Relaxed crystal structures

Ta3AlN (Cmcm), relaxed in r2SCAN:
{"group": "Cmcm", "cell": {"a": 3.185, "b": 10.758, "c": 8.42}, "sites": [["Ta", "4c", 0, 0.042, 0.25], ["Ta", "8f", 0, 0.3652, 0.0438], ["Al", "4c", 0, 0.744, 0.25], ["N", "4a", 0, 0, 0]]}
